Relaxed crystal structures

ZrOS (R-3m), relaxed in r2SCAN+rVV10:
{"group": "R-3m", "cell": {"a": 3.613, "c": 26.759}, "sites": [["Zr", "6c", 0, 0, 0.1124], ["O", "6c", 0, 0, 0.1939], ["S", "6c", 0, 0, 0.3898]]}

Zr3O5Te (Pmmn), relaxed in r2SCAN+rVV10:
{"group": "Pmmn", "origin": 2, "cell": {"a": 3.61, "b": 3.604, "c": 19.244}, "sites": [["Zr", "2a", 0.25, 0.25, 0.0665], ["Zr", "2a", 0.25, 0.25, 0.8008], ["Zr", "2a", 0.25, 0.25, 0.3286], ["Te", "2a", 0.25, 0.25, 0.585], ["O", "2b", 0.25, 0.75, 0.0081], ["O", "2b", 0.25, 0.75, 0.14], ["O", "2b", 0.25, 0.75, 0.8746], ["O", "2b", 0.25, 0.75, 0.2695], ["O", "2b", 0.25, 0.75, 0.7401]]}

HfZr2O5Te (Pmmn), relaxed in r2SCAN+rVV10:
{"group": "Pmmn", "origin": 2, "cell": {"a": 3.602, "b": 3.596, "c": 19.221}, "sites": [["Zr", "2a", 0.25, 0.25, 0.0666], ["Hf", "2a", 0.25, 0.25, 0.8009], ["Zr", "2a", 0.25, 0.25, 0.3284], ["Te", "2a", 0.25, 0.25, 0.5851], ["O", "2b", 0.25, 0.75, 0.0082], ["O", "2b", 0.25, 0.75, 0.1406], ["O", "2b", 0.25, 0.75, 0.8743], ["O", "2b", 0.25, 0.75, 0.2692], ["O", "2b", 0.25, 0.75, 0.7411]]}

HfZr2O5Te (Pmmn), relaxed in r2SCAN:
{"group": "Pmmn", "origin": 2, "cell": {"a": 3.611, "b": 3.603, "c": 19.562}, "sites": [["Zr", "2a", 0.25, 0.25, 0.0658], ["Hf", "2a", 0.25, 0.25, 0.8035], ["Zr", "2a", 0.25, 0.25, 0.3237], ["Te", "2a", 0.25, 0.25, 0.5909], ["O", "2b", 0.25, 0.75, 0.009], ["O", "2b", 0.25, 0.75, 0.1396], ["O", "2b", 0.25, 0.75, 0.8769], ["O", "2b", 0.25, 0.75, 0.266], ["O", "2b", 0.25, 0.75, 0.7452]]}

HfZr2O5Te (P-3m1), relaxed in r2SCAN+rVV10:
{"group": "P-3m1", "cell": {"a": 3.635, "c": 21.878}, "sites": [["Zr", "2d", "1/3", "2/3", 0.0662], ["Hf", "2c", 0, 0, 0.1971], ["Zr", "2d", "1/3", "2/3", 0.6713], ["Te", "2d", "1/3", "2/3", 0.4189], ["O", "2d", "1/3", "2/3", 0.9663], ["O", "2c", 0, 0, 0.0989], ["O", "2d", "1/3", "2/3", 0.1654], ["O", "2d", "1/3", "2/3", 0.7714], ["O", "2c", 0, 0, 0.2975]]}

HfZr3O6Te2 (P4mm), relaxed in r2SCAN+rVV10:
{"group": "P4mm", "cell": {"a": 3.609, "c": 14.078}, "sites": [["Hf", "1a", 0, 0, 0], ["Zr", "1a", 0, 0, 0.3555], ["Zr", "1b", 0.5, 0.5, 0.1793], ["Zr", "1b", 0.5, 0.5, 0.8246], ["O", "2c", 0.5, 0, 0.0891], ["O", "2c", 0.5, 0, 0.2687], ["O", "2c", 0.5, 0, 0.9117], ["Te", "1a", 0, 0, 0.7066], ["Te", "1b", 0.5, 0.5, 0.4737]]}

Zr3O4TeS (P4/nmm), relaxed in r2SCAN+rVV10:
{"group": "P4/nmm", "origin": 2, "cell": {"a": 3.608, "c": 20.443}, "sites": [["Zr", "2c", 0.25, 0.25, 0.0942], ["Zr", "2c", 0.25, 0.25, 0.7829], ["Zr", "2c", 0.25, 0.25, 0.3384], ["S", "2c", 0.25, 0.25, 0.9602], ["Te", "2c", 0.25, 0.25, 0.5802], ["O", "4f", 0.75, 0.25, 0.1554], ["O", "4f", 0.75, 0.25, 0.2787]]}

Zr3O4SeS (P4mm), relaxed in r2SCAN+D4:
{"group": "P4mm", "cell": {"a": 3.57, "c": 19.694}, "sites": [["Se", "1b", 0.5, 0.5, 0], ["Zr", "1a", 0, 0, 0.0707], ["O", "2c", 0.5, 0, 0.1337], ["Zr", "1b", 0.5, 0.5, 0.1973], ["S", "1a", 0, 0, 0.2543], ["S", "1b", 0.5, 0.5, 0.3378], ["Zr", "1a", 0, 0, 0.3946], ["O", "2c", 0.5, 0, 0.4587], ["Zr", "1b", 0.5, 0.5, 0.523], ["O", "2c", 0.5, 0, 0.5876], ["Zr", "1a", 0, 0, 0.6523], ["O", "2c", 0.5, 0, 0.7165], ["Zr", "1b", 0.5, 0.5, 0.7799], ["Se", "1a", 0, 0, 0.8506]]}

ZrO2 (P42/nmc), relaxed in r2SCAN+rVV10:
{"group": "P4_2/nmc", "origin": 1, "cell": {"a": 3.594, "c": 5.202}, "sites": [["Zr", "2a", 0, 0, 0], ["O", "4d", 0, 0.5, 0.1994]]}

Zr3O4TeS (P4mm), relaxed in r2SCAN+rVV10:
{"group": "P4mm", "cell": {"a": 3.609, "c": 20.445}, "sites": [["Te", "1b", 0.5, 0.5, 0], ["Zr", "1a", 0, 0, 0.0817], ["O", "2c", 0.5, 0, 0.1409], ["Zr", "1b", 0.5, 0.5, 0.2017], ["S", "1a", 0, 0, 0.2561], ["S", "1b", 0.5, 0.5, 0.3358], ["Zr", "1a", 0, 0, 0.3902], ["O", "2c", 0.5, 0, 0.4514], ["Zr", "1b", 0.5, 0.5, 0.5131], ["O", "2c", 0.5, 0, 0.575], ["Zr", "1a", 0, 0, 0.637], ["O", "2c", 0.5, 0, 0.6986], ["Zr", "1b", 0.5, 0.5, 0.7584], ["Te", "1a", 0, 0, 0.8398]]}

Zr3O4TeS (I4mm), relaxed in r2SCAN+rVV10:
{"group": "I4mm", "cell": {"a": 3.569, "c": 21.465}, "sites": [["Te", "2a", 0, 0, 0], ["Zr", "2a", 0, 0, 0.5778], ["Zr", "2a", 0, 0, 0.1942], ["Zr", "2a", 0, 0, 0.8118], ["S", "2a", 0, 0, 0.3682], ["O", "4b", 0, 0.5, 0.1351], ["O", "4b", 0, 0.5, 0.2529]]}
